Relaxed structures: amorphous As20Ge19Se40.9S20.1

A learned potential made each cell by melting and quenching, and set its density. DFT then relaxed only the atoms.

A cell of the glass (As16Ge15S16Se33), relaxed in r2SCAN-D3:
80
Lattice="13.4222 0 0 0 13.4222 0 0 0 13.4222" pbc="T T T"
S 4.56 4.3 0.116
Ge 0.169 6.43 0.212
S 6.711 1.49 0.647
S 0.111 1.063 1.224
As 11.574 2.249 1.248
Ge 2.95 5.424 1.191
Se 10.348 0.144 1.316
Se 0.768 4.396 1.267
Se 12.057 7.921 1.282
As 12.51 12.485 1.393
S 3.464 0.342 1.566
Ge 5.799 3.211 1.637
Ge 5.719 0.011 2.27
S 7.374 4.523 2.501
Se 8.208 7.747 2.799
Se 5.157 9.308 2.835
Se 1.653 10.56 2.965
S 11.371 3.034 3.378
Se 3.588 5.698 3.408
Se 4.614 2.175 3.516
As 10.029 6.444 3.835
Ge 0.041 12.113 3.79
Se 8.457 11.551 4.016
Ge 3.613 10.298 4.29
As 10.847 1.107 4.433
Ge 7.732 3.653 4.53
Ge 8.672 9.26 4.515
As 1.554 4.769 4.573
S 0.034 6.288 4.579
Ge 5.144 7.647 4.728
Se 1.114 0.578 4.781
Se 8.459 1.424 4.792
Se 10.752 8.347 5.159
Se 4.611 12.282 5.34
Se 5.563 3.218 5.439
Se 8.881 5.339 5.711
Ge 6.79 11.431 5.738
Se 12.33 11.434 5.788
S 3.422 8.771 5.851
S 7.124 9.24 6.207
S 11.493 1.562 6.536
Se 2.728 5.352 6.674
As 13.213 0.08 6.752
As 0.834 6.773 7.122
Se 7.571 12.591 7.712
As 12.732 4.917 7.767
As 9.356 11.132 8.116
Se 1.769 2.397 8.268
Se 6.402 6.401 8.483
Se 11.357 6.666 8.693
S 5.226 10.09 8.885
Se 2.517 12.165 8.991
S 1.616 7.277 9.428
Se 6.931 2.884 9.633
Se 10.405 2.912 9.569
As 0.655 3.992 9.717
Ge 6.394 8.406 9.681
Se 8.775 9.088 9.753
Ge 1.672 0.74 9.95
Se 10.094 12.229 10.104
Ge 13.015 7.392 10.213
S 12.944 0.434 10.439
As 6.44 5.097 10.555
As 2.164 10.496 10.733
As 12.338 2.564 10.965
Ge 4.603 10.424 11.045
As 8.704 2.221 11.097
S 8.519 5.705 11.153
Se 12.446 9.416 11.289
As 8.497 10.902 11.388
S 2.845 1.622 11.642
S 12.511 5.807 11.782
Se 5.742 8.471 11.941
Se 5.496 12.369 12.091
As 10.812 8.229 12.633
Se 8.622 4.124 12.663
Se 1.714 11.609 12.758
Ge 3.418 13.257 12.844
Se 2.33 7.352 13.357
Se 9.607 10.218 13.382

A cell of the glass (As16Ge15S16Se32), relaxed in r2SCAN-D3:
79
Lattice="13.36 0 0 0 13.36 0 0 0 13.36" pbc="T T T"
Se 4.832 7.062 0.003
Se 0.694 3.541 0.234
As 4.686 9.437 0.244
Se 7.903 10.393 0.222
S 6.69 1.508 0.34
As 8.857 2.14 0.653
Se 2.309 9.587 0.693
As 11.138 8.868 1.209
Se 9.366 7.294 1.625
Se 13.188 0.226 1.906
Se 4.511 4.28 1.884
S 8.2 3.756 2.087
S 3.702 1.001 2.233
Se 1.182 6.445 2.199
As 6.233 2.535 2.31
As 11.707 2.073 2.592
As 2.751 2.922 2.552
As 2.842 8.197 2.646
Se 10.996 10.409 3.054
Se 4.139 10.98 3.101
S 7.246 9.703 3.476
Ge 2.393 12.705 3.554
S 10.164 0.856 3.678
As 13.236 7.291 4.033
Se 1.495 9.044 4.467
Ge 9.224 9.727 4.485
Ge 5.947 11.219 4.511
Se 6.738 0.098 4.639
As 12.954 2.443 4.75
Se 9.917 7.666 5.396
Se 12.518 12.282 5.418
Se 11.855 4.427 5.529
S 4.658 3.1 5.606
As 11.207 0.934 5.7
Se 2.813 0.102 5.856
Se 0.415 5.763 5.859
Se 6.317 6.477 5.899
S 9.2 11.314 6.035
Ge 5 0.882 6.057
Se 8.444 3.141 6.24
S 5.47 10.477 6.549
Ge 6.327 4.197 6.559
Ge 8.284 7.249 7.073
Ge 7.468 10.878 7.413
Ge 12.467 11.557 7.648
Se 12.815 9.206 7.691
S 5.441 0.394 8.229
As 1.771 9.422 8.23
As 2.309 6.954 8.277
S 9.561 5.971 8.414
Se 7.503 13.081 8.434
Ge 8.536 3.99 8.472
Se 7.966 8.963 8.707
S 0.593 12.83 8.769
Se 6.24 4.205 8.919
Se 10.635 11.898 9.124
Se 0.706 3.667 9.583
S 4.074 7.303 9.66
As 0.457 6.1 9.792
Se 9.656 2.533 9.915
Se 3.652 11.397 10.373
Ge 12.528 12.478 10.455
As 1.987 9.699 10.738
As 5.361 9.945 11.212
S 10.129 8.264 11.405
Ge 1.904 3.126 11.542
Se 4.068 3.984 11.57
Ge 3.491 6.308 11.569
Se 11.684 0.848 11.836
S 2.02 0.891 11.85
S 1.266 6.547 11.825
Se 0.118 10.801 11.816
Se 6.904 11.692 11.899
Ge 9.247 3.648 12.005
Se 7.607 5.366 11.974
S 11.022 4.951 12.494
Ge 9.51 6.577 12.731
As 10.11 10.125 12.669
Ge 0.243 1.231 13.182

A cell of the glass (As16Ge15S16Se33), relaxed in r2SCAN-D3:
80
Lattice="13.4222 0 0 0 13.4222 0 0 0 13.4222" pbc="T T T"
Se 11.845 4.374 0.142
As 5.792 13.14 0.258
S 1.371 2.384 0.461
Ge 12.53 2.145 0.572
Se 8.825 9.147 0.684
As 9.658 3.995 1.046
Se 4.892 10.052 1.044
As 5.153 3.085 1.409
Se 7.801 12.792 1.472
S 12.969 7.733 1.731
S 6.049 6.806 1.818
Ge 6.808 8.918 1.993
Se 4.701 0.835 2.15
S 9.595 5.88 2.328
Ge 1.089 2.666 2.681
S 1.338 11.034 2.68
Se 12.471 1.446 2.808
Ge 3.368 10.189 2.953
Se 6.781 3.396 3.131
Ge 7.49 5.683 3.095
Ge 0.623 8.956 3.327
Se 0.862 4.878 3.505
S 2.76 8.2 3.682
S 7.305 9.365 4.078
S 4.673 11.596 4.085
Se 2.841 2.09 4.161
As 9.644 8.989 4.248
Se 9.701 2.177 5.028
Se 11.65 12.272 4.965
Se 12.653 8.751 5.11
Se 7.833 12.484 5.134
Se 7.416 6.182 5.423
As 1.932 3.986 5.476
As 10.9 5.464 5.471
Ge 9.712 11.088 5.639
Se 3.815 5.455 5.708
As 3.482 12.254 5.893
As 9.379 7.358 6.165
Ge 11.056 0.714 6.299
S 5.009 0.33 6.681
Se 13.25 1.663 6.668
As 9.326 3.875 6.701
S 12.649 5.607 6.906
Se 4.118 10.266 7.119
As 6.825 12.48 7.285
Ge 12.637 3.598 7.906
Se 9.726 11.053 8.032
As 3.661 5.452 8.12
S 5.315 7.027 8.246
Se 7.89 0.994 8.318
S 10.539 3.18 8.501
Se 1.924 7.08 8.458
As 10.083 13.402 8.513
Se 0.784 10.307 8.823
Ge 3.055 10.97 9.091
Se 2.918 13.348 9.302
S 8.077 5.217 9.367
Se 0.635 3.689 9.819
Se 11.925 7.155 9.871
Ge 6.279 6.313 10.111
As 6.329 9.927 10.095
Ge 0.61 6.063 10.154
As 5.968 2.917 10.85
As 8.379 3.644 10.915
Ge 0.256 11.222 10.894
Se 4.097 9.969 10.971
S 11.448 11.289 11.021
Se 7.619 11.758 11.2
Se 1.528 13.246 11.225
S 4.97 4.891 11.299
Se 7.061 8.101 11.463
Se 11.349 7.603 12.11
S 1.395 6.388 12.218
Se 11.075 0.95 12.549
Se 8.283 5.102 12.818
Se 1.119 10.16 12.815
Ge 0.066 8.041 13.015
Se 6.637 2.058 13.094
As 11.25 12.026 13.137
Ge 8.797 11.367 13.256

A cell of the glass (As16Ge15S16Se32), relaxed in r2SCAN-D3:
79
Lattice="13.36 0 0 0 13.36 0 0 0 13.36" pbc="T T T"
Ge 9.946 5.899 0.05
S 11.884 4.879 0.494
As 12.841 6.969 0.46
Se 7.238 12.614 0.512
Se 10.72 8.103 0.663
As 0.536 0.017 1.004
Se 8.073 4.748 1.032
Se 12.796 10.236 1.119
As 7.064 1.59 1.418
Se 1.323 2.229 1.577
As 10.96 1.603 1.861
Se 4.819 1.242 2.151
As 5.339 12.236 2.193
Se 5.951 8.869 2.403
S 10.111 13.031 2.809
S 2.486 10.378 2.883
As 13.175 1.182 3.062
Ge 8.189 0.569 3.437
S 9.501 9.788 3.595
As 0.8 7.465 3.667
Ge 3.978 8.923 3.732
S 8.619 6.617 3.948
Se 3.109 6.735 3.857
Ge 7.661 8.638 4.033
Se 6.744 12.159 4.123
As 10.539 7.83 4.157
Se 13.204 5.403 4.553
Se 5.714 4.403 4.99
S 8.326 2.052 5.101
Ge 1.976 10.543 5.091
Se 0.333 8.903 5.571
As 11.94 11.904 5.693
S 3.987 9.825 5.783
Se 3.528 1.659 5.867
Se 11.76 0.932 6.087
Se 6.984 9.218 6.204
Se 1.325 12.461 6.209
S 10.682 7.969 6.465
Ge 9.497 0.948 6.68
As 5.449 2.752 6.74
As 5.586 6.095 6.726
As 13.159 5.869 6.9
S 8.557 12.32 7.039
As 3.738 13.061 7.19
Se 11.19 4.596 7.415
Ge 8.647 8.003 7.368
Se 1.216 3.974 7.931
Se 7.733 5.895 7.887
Se 12.103 11.173 7.956
Se 4.516 4.523 8.186
Se 9.097 2.392 8.576
Ge 9.848 11.316 8.599
As 12.402 2.962 8.74
S 2.608 0.518 9.05
Se 8.804 9.298 9.348
S 3.465 10.367 9.451
Se 1.052 7.355 9.896
Se 6.291 0.22 9.964
Ge 1.107 5.034 10.195
Ge 8.562 0.825 10.278
Se 4.923 7.127 10.254
Ge 2.548 12.152 10.446
S 9.913 12.462 10.575
S 12.623 3.958 10.783
Se 9.204 5.697 11.132
Se 0.33 11.755 11.115
Ge 4.184 9.198 11.221
S 5.788 3.773 11.423
As 12.585 7.865 11.423
Se 2.622 4.232 11.798
S 6.145 10.124 11.89
Ge 5.764 12.326 11.908
Ge 7.88 4.036 12.138
As 4.627 5.611 12.129
S 8.926 1.998 12.155
Ge 0.457 9.772 12.491
Se 3.563 12.857 12.498
Se 2.727 9.025 13.055
Se 11.846 0.646 13.227

A cell of the glass (As16Ge16S16Se33), relaxed in r2SCAN-D3:
81
Lattice="13.4724 0 0 0 13.4724 0 0 0 13.4724" pbc="T T T"
S 9.634 4.342 0.164
Se 4.296 8.859 0.242
Se 3.897 12.787 0.344
Se 2.448 3.468 0.53
Ge 10.278 2.369 0.94
Ge 5.807 0.499 1.254
S 7.556 7.647 1.258
Ge 12.334 10.668 1.376
As 6.812 5.504 1.547
S 12.469 2.502 1.61
Se 0.97 9.649 1.552
S 12.432 12.851 1.904
As 8.066 13.074 1.91
Se 13.013 6.172 2.027
Se 10.603 9.402 2.336
Se 4.642 5.718 2.611
Se 8.858 1.792 2.74
Se 4.916 1.643 3.166
Ge 0.204 8.056 3.228
As 5.475 11.162 3.405
Ge 11.673 4.795 3.649
Se 9.719 6.434 3.713
As 1.993 0.186 3.853
S 7.442 12.081 3.857
Se 11.89 9.243 4.297
Ge 1.828 4.509 4.351
As 4.377 13.068 4.35
Se 2.096 8.223 4.626
Ge 5.282 5.688 4.892
Se 0.544 12.113 4.988
As 10.144 12.958 5.245
S 2.191 2.006 5.272
S 5.809 7.849 5.346
As 12.492 0.483 5.358
Se 7.024 4.192 5.441
Se 13.273 5.08 5.629
Ge 8.671 5.889 5.712
Se 3.47 5.005 6.225
Se 9.906 10.81 6.335
As 5.235 0.256 6.705
As 1.437 7.143 6.714
As 7.586 7.89 6.665
Se 9.05 0.647 7.099
S 6.024 11.662 7.148
Ge 1.654 1.452 7.413
Se 10.24 5.268 7.357
Se 12.879 8.396 7.492
Ge 8.241 11.939 7.572
Se 12.856 0.779 7.683
Se 3.224 13.213 7.995
Se 3.009 8.678 8.075
Se 1.522 3.539 8.538
Se 6.814 6.796 8.705
Ge 0.968 9.25 8.992
Ge 8.776 5.587 9.191
S 8.538 10.818 9.495
Se 5.132 2.99 9.657
Se 0.677 11.54 9.675
S 7.183 0.362 10.23
Se 8.36 3.524 10.261
As 2.898 3.284 10.485
S 4.804 10.978 10.587
Ge 6.912 11.686 10.714
S 3.029 5.495 10.885
Se 10.153 6.459 10.94
As 5.304 1.171 11.214
Se 0.671 8.442 11.272
As 10.372 4.132 11.49
As 0.85 10.705 11.882
Se 0.382 0.783 12.027
Se 13.301 4.745 12.007
S 11.936 11.079 12.559
S 10.146 0.833 12.765
As 6.361 7.798 12.826
Ge 4.978 10.909 12.842
As 1.954 5.603 12.887
S 7.231 11.144 12.875
S 5.753 5.624 12.998
Se 6.368 2.22 13.151
Ge 12.073 13.292 13.226
Ge 0.304 2.832 13.285

A cell of the glass (As16Ge15S16Se33), relaxed in r2SCAN-D3:
80
Lattice="13.4222 0 0 0 13.4222 0 0 0 13.4222" pbc="T T T"
Se 8.957 12.657 0.313
Ge 4.218 3.686 0.546
Se 5.404 12.817 0.628
As 3.123 5.921 0.771
S 5.036 7.082 0.84
Se 1.776 9.288 1.184
S 6.345 3.763 1.353
Se 12.886 4.233 1.541
Se 2.979 2.049 1.772
As 12.988 8.501 1.845
Se 11.377 1.006 2.218
Se 12.022 10.7 2.261
Se 8.18 6.942 2.558
Ge 1.453 3.665 2.686
As 5.831 6.427 2.888
As 6.424 2.266 3.054
Se 2.637 5.699 3.137
S 8.575 2.864 3.493
As 9.497 0.768 3.739
S 8.71 10.595 3.814
Se 5.394 8.511 4.129
Ge 12.721 1.147 4.164
Ge 7.734 8.596 4.177
Ge 13.17 10.987 4.328
S 0.814 12.957 4.38
Se 1.687 9.622 4.52
S 0.59 2.956 4.615
Se 5.276 3.402 4.93
Se 6.013 13.149 5.015
S 12.987 7.035 5.275
Se 10.926 1.021 5.685
Se 10.865 4.58 5.745
Ge 9.554 10.378 5.875
Se 8.677 8.201 6.318
Se 11.856 10.759 6.328
Ge 6.033 1.68 6.374
As 0.838 8.406 6.481
As 8.673 4.615 6.551
As 6.378 11.44 6.621
Se 2.876 7.083 6.805
Ge 11.468 6.707 6.983
Se 8.14 2.277 7.367
Se 8.588 11.94 7.399
Se 3.241 11.078 8.169
Se 4.686 1.141 8.255
Se 2.561 3.65 8.477
Se 0.475 0.089 8.597
Ge 1.885 5.951 8.626
S 9.375 5.111 8.694
Se 5.936 5.789 8.684
As 5.281 12.288 8.726
Se 13.081 6.434 8.995
S 11.497 2.487 9.441
As 7.616 4.146 9.722
Ge 1.915 12.116 9.833
Se 7.994 8.838 10.24
Ge 12.331 0.631 10.269
S 10.667 12.465 10.399
As 6.158 7.209 10.548
S 2.833 6.288 10.714
Ge 2.881 4.071 10.779
Se 0.445 10.528 10.882
S 7.293 0.445 11.004
Ge 9.931 3.047 10.979
As 9.636 7.214 10.967
Se 3.218 0.065 11.251
Ge 9.419 0.614 11.776
S 4.734 3.288 11.795
Se 7.764 5.729 11.786
Se 1.125 3.092 12.026
As 1.923 8.993 12.229
S 3.893 10.09 12.175
S 12.842 0.455 12.421
Se 10.924 4.694 12.445
Ge 11.913 11.734 12.414
As 7.01 12.088 12.38
As 13.359 5.04 12.736
Se 10.185 8.765 12.74
S 12.336 8.233 13.058
As 3.297 12.044 13.2
